Relaxed structures from a DFT study of these cases:
- an O vacancy with 2 N in place of 2 O beside it near the interface of amorphous Al2O3 on amorphous InGaZnO4
- an O vacancy near the interface of amorphous Al2O3 on amorphous InGaZnO4

They can include metastable forms and reference structures, such as a clean host or a free molecule. Learned potentials proposed many of the starting structures, and made any amorphous part.

A periodic cell (Al52Ga20In20N2O155Zn20, charge +2), relaxed in r2SCAN:
269
Lattice="11 0 0 0 11 0 0 0 25.6374" pbc="T T T"
Ga 8.462 3.846 0.154
O 7.64 9.514 0.219
In 2.626 4.015 0.445
O 5.968 7.166 0.647
N 0.303 9.188 0.601
Zn 6.848 0.203 0.729
Zn 3.625 0.564 0.724
O 0.953 7.79 0.778
O 9.061 5.434 1.026
Ga 5.778 5.257 1.069
In 3.934 7.611 1.08
O 5.803 3.212 1.177
O 3.914 5.482 1.267
In 9.3 9.11 1.313
In 0.023 6.03 1.389
O 0.244 0.822 1.46
O 9.089 2.764 1.521
O 3.331 9.721 1.536
O 2.947 2.212 1.586
Zn 10.991 2.881 1.564
Zn 1.504 10.138 1.858
O 5.534 0.354 2.173
O 0.984 4.351 2.251
Ga 5.836 2.113 2.588
O 9.61 7.505 2.637
O 8.713 10.632 2.642
O 6.42 5.559 2.879
Zn 8.414 5.806 2.889
Ga 10.343 0.356 3.073
O 4.436 7.761 3.113
Ga 2.893 2.064 3.408
Zn 8.822 2.919 3.442
O 1.117 6.727 3.462
O 0.378 9.797 3.515
In 4.354 9.933 3.458
O 7.182 1.994 3.822
O 2.802 0.305 3.879
O 4.624 2.687 3.89
Zn 5.022 4.737 4.018
Ga 1.383 4.856 4
Ga 10.82 7.992 3.966
O 9.276 4.604 4.2
Zn 2.935 7.155 4.228
O 10.162 1.658 4.286
In 6.134 7.418 4.358
O 6.145 9.511 4.424
O 1.766 2.996 4.461
In 7.598 10.986 4.489
O 3.218 5.244 4.553
Zn 1.629 10.188 5.009
O 7.977 6.993 5.118
O 3.026 8.856 5.11
O 6.176 4.213 5.542
Ga 5.707 2.416 5.551
Zn 0.102 2.781 5.638
O 0.804 4.872 5.83
O 10.785 8.076 5.753
O 8.99 10.194 5.82
In 8.287 5.036 5.95
O 6.672 0.983 6.126
O 5.102 6.814 6.109
In 2.759 3.985 6.336
O 4.1 2.261 6.558
In 8.787 8.258 6.711
Zn 0.328 6.471 6.753
O 1.019 10.691 6.775
In 3.951 8.279 6.946
Zn 2.732 0.87 7.138
O 9.713 2.511 7.098
In 9.968 0.396 7.202
O 1.455 2.5 7.18
Zn 5.639 5.363 7.376
O 9.465 6.266 7.398
O 4.202 10.358 7.374
O 1.866 7.554 7.579
O 7.448 4.45 7.776
O 7.029 8.806 7.812
Ga 0.936 9.147 7.828
In 6.361 10.831 7.826
O 3.963 4.477 7.977
O 10.196 8.94 8.431
O 8.343 0.371 8.543
In 8.017 2.57 8.527
Ga 4.327 2.7 8.53
O 6.001 1.911 8.659
In 0.222 3.066 8.781
Zn 8.539 5.54 9.016
O 3.274 1.15 9.105
O 4.222 8.272 9.08
O 10.855 0.993 9.292
O 5.923 6.05 9.282
O 1.958 9.686 9.342
Ga 3.858 10.158 9.285
O 9.447 3.85 9.633
Zn 2.271 7.522 9.574
In 6.32 8.101 9.649
Zn 1.567 0.482 9.984
O 1.661 3.884 10.005
Ga 9.994 7.953 10.04
O 5.623 10.421 9.955
O 8.321 7.098 10.197
O 0.466 6.921 10.335
O 4.485 3.381 10.383
Ga 4.69 5.244 10.359
In 9.282 0.24 10.515
Zn 5.944 1.458 10.589
O 7.877 1.807 10.69
O 3.178 6.34 10.782
Ga 2.824 2.968 11.194
O 9.745 9.366 11.249
O 2.073 1.351 11.592
In 1.193 5.323 11.581
In 9.141 3.094 11.687
O 3.412 9.319 11.776
O 5.403 5.885 12.032
Zn 7.489 6.376 11.965
Ga 4.219 7.473 11.966
O 5.923 8.414 11.965
Zn 5.078 10.301 12.23
O 5.113 1.221 12.28
O 10.989 3.61 12.267
O 10.041 1.006 12.445
O 8.093 4.665 12.46
O 2.778 4.155 12.576
Ga 0.847 1.21 12.923
Ga 9.805 8.924 13.045
O 8.305 7.774 13.241
O 0.55 8.269 13.343
Ga 2.299 9.119 13.26
Zn 4.314 4.846 13.427
O 3.236 7.344 13.491
O 0.526 5.596 13.586
Ga 5.905 2.001 13.694
O 7.767 2.182 13.741
Ga 6.677 8.444 13.785
O 1.468 10.725 13.836
O 5.84 3.808 14.03
O 6.267 10.201 14.048
Al 0.047 3.965 14.063
Al 7.696 4.064 14.069
O 0.732 2.316 14.351
O 9.522 10.016 14.502
Al 0.647 6.979 14.567
In 9.305 1.143 14.764
O 9.396 3.761 14.825
O 7.423 5.581 15.039
O 3.06 9.231 15.081
O 5.719 7.604 15.231
O 4.089 5.684 15.346
Al 3.605 7.505 15.303
O 5.325 1.44 15.398
O 10.195 7.268 15.505
Al 1.864 10.42 15.581
O 1.934 6.764 15.708
Al 6.201 10.923 15.659
O 3.034 3.371 15.804
Al 5.79 5.696 15.83
O 0.647 4.236 15.937
Al 9.803 8.999 15.935
Al 2.396 5.029 16.048
Al 8.657 6.499 15.961
Al 1.371 2.479 16.062
O 7.848 0.32 16.216
O 2.204 0.948 16.291
O 8.189 8.256 16.311
Al 4.582 2.758 16.399
O 0.413 9.65 16.39
O 10.512 1.897 16.565
Al 9.809 3.615 16.653
O 5.727 4.104 16.792
O 5.543 9.746 16.796
Al 6.527 8.217 16.922
O 8.954 5.184 17.122
O 8.087 2.839 17.237
O 3.911 7.672 17.249
O 6.638 6.384 17.381
Al 7.301 4.367 17.586
O 2.693 10.117 17.745
Al 7.901 1.178 17.765
O 2.346 5.234 17.83
Al 4.18 9.31 17.817
O 4.261 1.905 17.907
O 1.54 2.58 18.022
Al 2.604 1.018 18.117
Al 0.941 9.549 18.106
Al 2.712 6.875 18.297
O 10.365 3.615 18.508
O 6.489 0.542 18.649
Al 10.879 1.812 18.579
O 1.293 7.865 18.617
O 6.805 8.496 18.706
O 10.2 9.105 18.704
O 0.859 0.22 18.799
O 9.306 0.878 18.788
Al 1.208 4.23 18.791
Al 7.248 6.778 19.114
O 7.514 4.708 19.323
O 8.996 6.747 19.291
Al 5.098 1.512 19.437
Al 9.439 4.96 19.41
Al 10.653 7.446 19.399
O 0.23 5.644 19.579
O 4.594 9.353 19.603
Al 9.502 10.383 19.699
O 3.609 6.71 19.814
Al 6.422 9.972 19.768
O 3.316 0.873 19.9
O 2.18 4.065 20.306
O 0.52 1.988 20.402
O 5.99 2.801 20.407
O 6.057 6.394 20.37
O 8.01 10.193 20.533
Al 1.06 0.263 20.655
Al 4.912 7.755 20.673
Al 6.189 4.626 20.78
O 2.102 9.743 20.817
O 5.574 0.353 20.898
Al 3.083 5.446 20.93
Al 3.797 10.454 20.932
O 10.505 10.522 21.085
O 9.625 4.606 21.155
O 10.811 7.562 21.176
O 6.218 8.787 21.432
Al 1.491 2.92 21.498
O 4.472 4.601 21.627
Al 0.174 5.615 21.612
Al 6.539 1.675 21.742
O 1.873 6.359 21.809
Al 1.795 8.198 21.761
O 3.706 8.187 21.994
Al 7.636 9.522 22.127
O 8.242 2.112 22.279
O 7.175 4.714 22.313
Al 8.721 3.845 22.426
O 1.113 0.582 22.493
O 2.876 2.408 22.526
O 0.714 4.049 22.558
Al 10.732 10.371 22.841
O 3.905 10.825 22.776
Al 4.248 3.424 22.934
Al 10.209 7.76 22.876
O 9.164 9.194 22.911
O 7.084 0.003 23.108
O 5.672 2.38 23.12
N 0.752 8.812 23.246
Al 2.583 0.843 23.334
O 10.47 6.091 23.286
O 5.131 6.33 23.625
Al 4.344 7.831 23.591
Al 6.749 5.761 23.703
Al 8.396 1.163 23.81
Al 5.385 10.745 23.753
O 7.746 7.158 24.029
O 9.356 3.827 24.108
O 10.044 0.51 24.194
Al 0.092 4.476 24.159
O 5.516 9.052 24.228
O 4.142 3.508 24.691
O 3.095 8.023 24.822
Al 1.428 8.521 24.851
O 2.06 0.48 24.969
Al 5.773 2.64 25.03
O 6.787 4.563 25.104
Al 6.812 8.149 25.099
O 5.159 0.795 25.157
O 7.514 1.85 25.17
O 0.589 2.866 25.23
Al 0.421 1.118 25.284
O 1.132 5.338 25.329

A periodic cell (Al52Ga20In20N2O155Zn20, charge +2), relaxed in r2SCAN:
269
Lattice="11 0 0 0 11 0 0 0 25.6374" pbc="T T T"
Ga 8.364 3.639 0.137
O 7.449 9.524 0.209
In 2.559 4.014 0.49
O 5.831 7.125 0.593
Zn 3.472 0.643 0.722
Zn 6.787 0.206 0.809
O 5.738 3.187 1.14
O 9.284 5.127 1.098
Ga 5.715 5.244 1.052
In 3.792 7.598 1.085
O 1.608 7.807 1.101
O 0.145 0.24 1.208
In 9.245 9.203 1.153
O 3.875 5.424 1.281
In 0.01 6.44 1.441
O 9.111 2.515 1.526
O 3.345 9.864 1.531
Zn 10.671 3.528 1.589
Zn 1.412 9.702 1.571
O 2.873 2.246 1.67
O 1.063 4.634 2.153
O 5.69 0.347 2.421
O 8.618 10.678 2.472
Ga 5.779 2.183 2.614
O 9.489 7.555 2.623
O 6.424 5.534 2.824
Ga 10.309 0.31 2.889
Zn 8.414 5.773 2.911
O 4.347 7.749 3.103
O 0.331 9.744 3.389
Ga 2.795 2.125 3.488
Zn 8.887 2.834 3.501
In 4.196 9.946 3.497
O 0.936 6.808 3.616
O 7.17 2.126 3.796
O 4.554 2.766 3.895
Zn 4.981 4.784 3.987
Ga 1.352 4.968 3.993
Ga 10.623 8.086 4.027
O 2.81 0.426 4.109
O 9.357 4.563 4.179
Zn 2.814 7.213 4.189
In 7.288 10.97 4.183
O 10.201 1.463 4.282
O 1.597 3.119 4.423
In 6.045 7.389 4.364
O 5.937 9.449 4.521
O 3.19 5.307 4.554
Zn 1.497 10.251 4.96
O 7.909 6.91 5.08
O 2.877 8.897 5.079
O 8.726 10.089 5.449
O 6.145 4.279 5.532
Ga 5.622 2.499 5.551
Zn 0.08 3.127 5.717
O 10.648 8.236 5.817
O 6.497 0.963 5.933
O 0.854 5.059 5.89
In 8.305 4.946 5.955
O 5.023 6.892 6.153
In 9.739 0.64 6.335
In 2.756 4.169 6.429
O 4.032 2.403 6.59
In 8.65 8.276 6.643
O 9.444 2.742 6.674
O 0.809 10.854 6.697
Zn 0.28 6.639 6.799
In 3.829 8.382 6.904
Zn 2.625 1.022 7.126
O 1.373 2.674 7.235
O 4.1 10.476 7.282
Zn 5.652 5.481 7.396
O 9.417 6.33 7.383
O 1.735 7.779 7.613
In 6.335 10.887 7.669
O 7.401 4.504 7.802
O 7.046 8.896 7.843
Ga 0.798 9.393 7.878
O 4.003 4.574 8.048
O 8.473 0.492 8.058
In 8.087 2.601 8.431
O 6.064 1.932 8.605
Ga 4.394 2.774 8.562
O 10.111 9.095 8.62
In 0.336 3.137 8.989
Zn 8.529 5.566 9.012
O 4.17 8.401 9.025
O 3.28 1.255 9.112
Ga 3.85 10.301 9.18
O 5.932 6.184 9.289
O 1.933 9.845 9.34
O 10.951 1.185 9.595
O 9.449 3.82 9.563
Zn 2.282 7.683 9.589
In 6.271 8.216 9.676
O 5.655 10.468 9.805
In 9.363 10.934 9.908
O 1.844 3.967 10.06
Ga 10.021 7.924 10.134
Zn 1.637 0.548 10.193
O 8.355 7.093 10.224
O 4.617 3.45 10.39
Ga 4.727 5.324 10.361
O 0.54 6.968 10.385
Zn 6.115 1.339 10.541
O 8.073 1.51 10.535
O 3.239 6.466 10.778
Ga 2.984 3.011 11.242
O 9.808 9.408 11.283
In 1.345 5.413 11.63
In 9.196 2.839 11.675
O 2.225 1.429 11.753
Zn 7.569 6.273 11.943
O 5.912 8.528 11.941
O 3.395 9.38 11.872
O 5.477 5.965 12.036
Ga 4.25 7.544 12.007
O 10.949 3.797 12.113
O 5.249 1.264 12.242
O 8.137 4.517 12.376
Zn 5.029 10.367 12.374
O 2.924 4.256 12.556
O 10.183 1.176 12.788
Ga 1.002 1.302 13.111
Ga 9.834 8.909 13.061
O 8.331 7.735 13.185
Zn 4.424 4.925 13.445
O 0.584 8.244 13.436
Ga 2.301 9.131 13.353
O 3.278 7.343 13.539
Ga 5.971 2.054 13.702
O 0.754 5.561 13.735
Ga 6.729 8.441 13.749
O 7.827 2.201 13.791
Al 0.023 3.996 13.868
O 1.519 10.758 13.956
O 5.918 3.857 14.054
Al 7.806 4.071 14.053
O 6.289 10.192 14.056
O 1.049 2.651 14.337
O 9.504 9.92 14.535
Al 0.728 6.967 14.696
In 9.332 1.047 14.772
O 9.523 3.903 14.834
O 7.509 5.577 15.035
O 3.1 9.218 15.145
O 5.763 7.603 15.206
Al 3.708 7.504 15.334
O 5.367 1.439 15.38
O 4.166 5.683 15.374
O 10.255 7.219 15.606
Al 1.932 10.427 15.694
Al 6.239 10.92 15.665
Al 5.876 5.638 15.824
O 3.092 3.368 15.878
O 2.026 6.765 15.861
Al 8.704 6.449 16.044
Al 9.829 8.962 15.99
Al 1.389 2.507 16.112
Al 2.536 5.018 16.136
O 7.886 0.257 16.237
O 2.235 0.99 16.34
O 8.222 8.21 16.341
O 10.545 1.874 16.366
Al 4.631 2.731 16.421
O 0.429 9.676 16.412
O 0.738 4.236 16.487
Al 9.867 3.55 16.692
O 5.787 4.064 16.801
O 5.569 9.746 16.79
Al 6.542 8.194 16.909
O 8.125 2.767 17.218
O 8.964 5.118 17.216
O 4.019 7.676 17.297
O 6.685 6.363 17.36
Al 7.337 4.274 17.625
O 2.704 10.146 17.725
Al 7.975 1.118 17.781
Al 4.203 9.337 17.812
O 4.311 1.883 17.92
O 2.654 5.186 17.922
Al 0.94 9.582 18.123
Al 2.652 1.027 18.18
O 1.527 2.479 18.192
Al 2.706 6.893 18.205
Al 1.135 4.289 18.476
O 6.532 0.511 18.644
O 10.293 3.443 18.611
O 1.363 7.939 18.563
O 6.821 8.47 18.694
O 10.189 9.063 18.662
O 9.368 0.809 18.825
Al 10.931 1.775 18.888
O 0.116 5.718 18.9
O 0.846 0.144 18.984
Al 7.243 6.747 19.111
O 7.522 4.677 19.349
Al 9.49 4.99 19.314
Al 10.682 7.403 19.29
Al 5.139 1.455 19.438
O 8.957 6.777 19.45
O 4.633 9.335 19.584
Al 6.461 9.951 19.727
Al 9.543 10.299 19.745
O 3.413 0.827 19.899
O 3.293 6.87 19.958
O 5.884 6.304 20.209
O 1.845 4.208 20.294
O 6.01 2.749 20.401
O 8.016 10.233 20.53
Al 4.967 7.764 20.634
O 0.45 1.804 20.691
Al 6.171 4.57 20.731
O 2.159 9.658 20.782
Al 0.985 0.045 20.857
O 5.616 0.286 20.911
Al 3.011 5.361 20.928
O 0.286 7.422 20.981
Al 3.836 10.414 20.962
O 9.816 4.687 21.097
Al 2.076 7.883 21.152
O 10.449 10.255 21.231
O 6.317 8.685 21.379
Al 1.337 3.028 21.512
O 4.401 4.469 21.536
Al 6.535 1.641 21.75
Al 0.22 5.772 21.849
O 3.8 8.269 21.91
O 2.043 6.258 22.111
Al 7.611 9.571 22.098
O 8.237 2.152 22.227
O 7.24 4.733 22.228
Al 8.811 3.877 22.317
O 2.71 2.348 22.463
O 1.121 0.078 22.68
O 0.672 4.092 22.717
O 3.916 10.875 22.804
Al 4.128 3.331 22.884
O 8.999 9.084 23.015
O 7.061 0.058 23.104
O 5.6 2.355 23.106
Al 10.614 10.092 23.076
Al 2.516 0.792 23.339
O 10.276 6.101 23.341
O 5.244 6.331 23.404
Al 4.35 7.768 23.484
Al 6.769 5.662 23.674
Al 8.39 1.238 23.773
Al 9.457 7.564 23.843
Al 5.37 10.756 23.8
O 9.294 3.783 24.083
O 5.478 9.025 24.139
O 9.989 0.572 24.199
O 7.757 7.061 24.196
Al 10.974 4.521 24.264
N 0.26 8.71 24.29
O 4.035 3.482 24.649
O 3.123 7.72 24.679
Al 1.429 7.458 24.926
O 2.045 0.82 24.998
Al 5.676 2.621 25.009
O 7.475 1.924 25.133
O 6.755 4.552 25.106
Al 6.672 8.147 25.121
O 5.149 0.782 25.241
O 1.09 5.643 25.201
Al 0.347 1.215 25.333
O 0.501 3.04 25.41
N 10.295 8.085 25.391

A periodic cell (Al52Ga20In20N2O155Zn20, charge +2), relaxed in r2SCAN:
269
Lattice="11 0 0 0 11 0 0 0 25.6374" pbc="T T T"
N 10.927 9.809 0.093
Ga 8.406 3.841 0.18
O 7.513 9.467 0.218
In 2.598 3.882 0.516
O 5.736 7.121 0.584
Zn 6.795 0.194 0.737
Zn 3.501 0.482 0.719
O 1.353 7.495 0.943
In 3.621 7.477 1.008
O 5.751 3.21 1.139
Ga 5.687 5.248 1.071
O 9.08 5.429 1.052
O 3.832 5.361 1.294
In 9.265 9.238 1.271
Zn 1.325 9.458 1.409
O 3.242 9.666 1.486
O 0.25 0.928 1.635
O 9.021 2.777 1.554
Zn 10.928 2.849 1.609
In 0.006 6.056 1.566
O 3.04 2.146 1.661
O 1.015 4.317 2.21
O 5.619 0.294 2.3
Ga 5.729 2.119 2.56
O 9.549 7.579 2.577
O 8.668 10.739 2.578
O 6.378 5.542 2.844
Zn 8.374 5.804 2.925
O 4.285 7.655 3.047
Ga 10.368 0.289 3.106
O 0.384 9.689 3.379
In 4.186 9.828 3.413
Ga 2.834 1.998 3.468
Zn 8.798 2.858 3.485
O 0.936 6.639 3.585
O 7.106 2.056 3.784
O 4.561 2.7 3.898
Zn 4.974 4.708 3.989
Ga 1.355 4.799 4.022
Ga 10.691 8.012 3.988
O 2.872 0.312 4.114
O 9.308 4.557 4.199
Zn 2.818 7.095 4.199
In 7.321 10.929 4.234
In 6.01 7.337 4.32
O 1.655 2.962 4.447
O 5.953 9.403 4.417
O 10.107 1.483 4.473
O 3.178 5.2 4.561
O 7.905 6.914 5.024
Zn 1.55 10.155 4.977
O 2.892 8.777 5.084
Ga 5.685 2.438 5.513
O 6.166 4.235 5.513
O 8.767 10.05 5.506
Zn 0.118 2.928 5.704
O 10.674 8.123 5.774
O 0.837 4.916 5.898
In 8.277 4.994 5.947
O 6.591 0.934 5.986
O 5.028 6.826 6.128
In 2.778 4.054 6.422
In 9.765 0.546 6.505
O 4.118 2.33 6.592
In 8.675 8.237 6.636
O 0.831 10.748 6.698
Zn 0.29 6.539 6.771
In 3.839 8.303 6.915
O 9.69 2.629 7.012
Zn 2.704 0.934 7.116
O 1.473 2.542 7.219
O 4.117 10.402 7.295
Zn 5.646 5.415 7.385
O 9.407 6.296 7.384
O 1.736 7.691 7.618
In 6.339 10.828 7.699
O 7.415 4.445 7.777
O 7.021 8.818 7.803
Ga 0.812 9.31 7.895
O 4.003 4.519 8.035
O 8.428 0.412 8.159
In 8.071 2.56 8.497
O 6.068 1.88 8.646
Ga 4.407 2.72 8.555
O 10.11 9.036 8.6
In 0.245 3.068 8.848
Zn 8.509 5.527 9.021
O 4.18 8.334 9.033
O 3.317 1.182 9.129
Ga 3.859 10.23 9.21
O 5.94 6.117 9.283
O 1.941 9.783 9.35
O 10.942 1.122 9.546
O 9.415 3.814 9.629
Zn 2.27 7.626 9.588
In 6.288 8.157 9.659
O 5.673 10.4 9.824
O 1.726 3.913 10.012
In 9.348 10.938 10.008
Zn 1.635 0.526 10.145
Ga 10.003 7.902 10.126
O 8.331 7.078 10.222
O 4.575 3.421 10.376
Ga 4.714 5.289 10.36
O 0.519 6.951 10.401
Zn 6.101 1.293 10.558
O 8.056 1.514 10.597
O 3.225 6.43 10.781
Ga 2.915 3 11.17
O 9.798 9.373 11.296
In 1.308 5.381 11.611
O 2.192 1.417 11.719
In 9.184 2.882 11.69
O 3.414 9.371 11.845
O 5.453 5.937 12.034
Zn 7.544 6.283 11.951
Ga 4.246 7.519 12.002
O 5.921 8.489 11.965
O 10.914 3.844 12.174
O 5.253 1.238 12.258
O 8.104 4.535 12.4
Zn 5.05 10.339 12.377
O 2.896 4.227 12.51
O 10.168 1.178 12.767
Ga 0.989 1.32 13.088
Ga 9.84 8.902 13.083
O 8.343 7.724 13.212
Ga 2.311 9.148 13.326
Zn 4.385 4.885 13.433
O 0.596 8.255 13.432
O 3.269 7.367 13.538
Ga 5.976 2.057 13.696
O 7.832 2.227 13.817
O 0.833 5.564 13.789
Ga 6.74 8.441 13.759
Al 0.026 4.036 13.917
O 1.526 10.775 13.924
O 5.894 3.856 14.07
Al 7.789 4.088 14.076
O 6.314 10.197 14.059
O 1.007 2.644 14.346
O 9.509 9.936 14.544
Al 0.756 6.999 14.705
In 9.351 1.068 14.77
O 9.512 3.961 14.86
O 7.49 5.594 15.054
O 3.126 9.258 15.123
O 5.761 7.616 15.214
Al 3.721 7.539 15.323
O 5.367 1.454 15.378
O 4.151 5.706 15.354
O 10.271 7.25 15.599
Al 1.946 10.461 15.657
Al 6.256 10.945 15.657
O 3.081 3.399 15.85
Al 5.856 5.666 15.83
O 2.038 6.823 15.901
Al 8.722 6.472 16.014
Al 9.837 8.986 16.011
Al 1.377 2.54 16.115
Al 2.526 5.05 16.117
O 7.898 0.306 16.23
O 2.22 1.02 16.321
O 8.221 8.22 16.333
O 10.528 1.924 16.4
Al 4.63 2.77 16.391
O 0.453 9.703 16.38
O 0.728 4.281 16.479
Al 9.852 3.608 16.709
O 5.776 4.1 16.812
O 5.589 9.774 16.782
Al 6.54 8.208 16.905
O 8.119 2.848 17.228
O 8.974 5.185 17.232
O 4.04 7.714 17.279
O 6.668 6.379 17.387
Al 7.33 4.361 17.638
O 2.718 10.19 17.706
Al 7.971 1.191 17.758
Al 4.21 9.377 17.788
O 4.292 1.934 17.893
O 2.656 5.219 17.905
Al 2.699 6.934 18.149
Al 0.959 9.63 18.088
Al 2.644 1.07 18.154
O 1.52 2.527 18.16
Al 1.144 4.332 18.477
O 6.517 0.587 18.602
O 1.373 7.991 18.552
O 10.189 9.109 18.595
O 10.295 3.509 18.65
O 6.818 8.512 18.685
O 9.365 0.869 18.795
O 0.853 0.195 18.939
Al 10.927 1.824 18.853
O 0.14 5.768 18.934
Al 7.255 6.802 19.122
Al 10.7 7.464 19.285
Al 5.13 1.533 19.406
O 7.55 4.743 19.377
Al 9.504 5.069 19.352
O 8.973 6.854 19.451
O 4.631 9.4 19.561
Al 6.444 10.022 19.668
Al 9.537 10.346 19.678
O 3.398 0.909 19.883
O 3.312 6.915 19.911
O 5.897 6.364 20.229
O 1.905 4.207 20.264
O 6.001 2.828 20.378
O 8.005 10.298 20.457
Al 4.961 7.823 20.623
O 0.463 1.846 20.661
O 2.184 9.713 20.738
Al 1.001 0.09 20.812
Al 6.182 4.639 20.753
O 5.615 0.364 20.868
Al 3.043 5.394 20.876
Al 3.84 10.498 20.924
O 0.317 7.509 20.971
Al 2.106 7.932 21.096
O 10.453 10.316 21.15
O 9.799 4.882 21.193
O 6.284 8.766 21.363
Al 1.368 3.053 21.485
O 4.417 4.533 21.573
Al 6.524 1.713 21.718
Al 0.27 5.876 21.907
O 3.789 8.28 21.904
Al 7.584 9.655 22.019
O 2.076 6.279 22.052
O 8.222 2.237 22.224
Al 8.81 3.949 22.337
O 7.244 4.809 22.255
O 2.692 2.375 22.506
O 1.112 0.094 22.646
O 0.653 4.128 22.671
O 3.909 10.917 22.757
Al 4.129 3.354 22.89
O 8.99 9.133 22.855
Al 10.553 10.2 22.985
O 7.036 0.087 23.067
O 5.606 2.392 23.086
Al 2.493 0.787 23.362
O 5.335 6.492 23.481
O 10.71 6.569 23.477
Al 4.255 7.806 23.514
Al 8.348 1.27 23.748
Al 6.821 5.736 23.713
Al 9.5 7.787 23.834
Al 5.346 10.783 23.766
O 9.93 0.599 24.051
O 9.339 3.986 24.086
O 5.383 9.071 24.215
Al 0.124 4.107 24.321
O 7.876 7.133 24.269
N 10.953 8.831 24.549
O 4.064 3.497 24.649
O 2.894 7.625 24.572
Al 1.153 7.23 24.732
O 2.078 0.59 25.022
Al 5.712 2.639 25.009
O 7.488 1.96 25.116
O 6.76 4.603 25.108
Al 6.613 8.142 25.134
O 5.16 0.796 25.208
O 1.059 5.33 25.238
O 0.53 2.692 25.306
Al 0.316 0.753 25.435
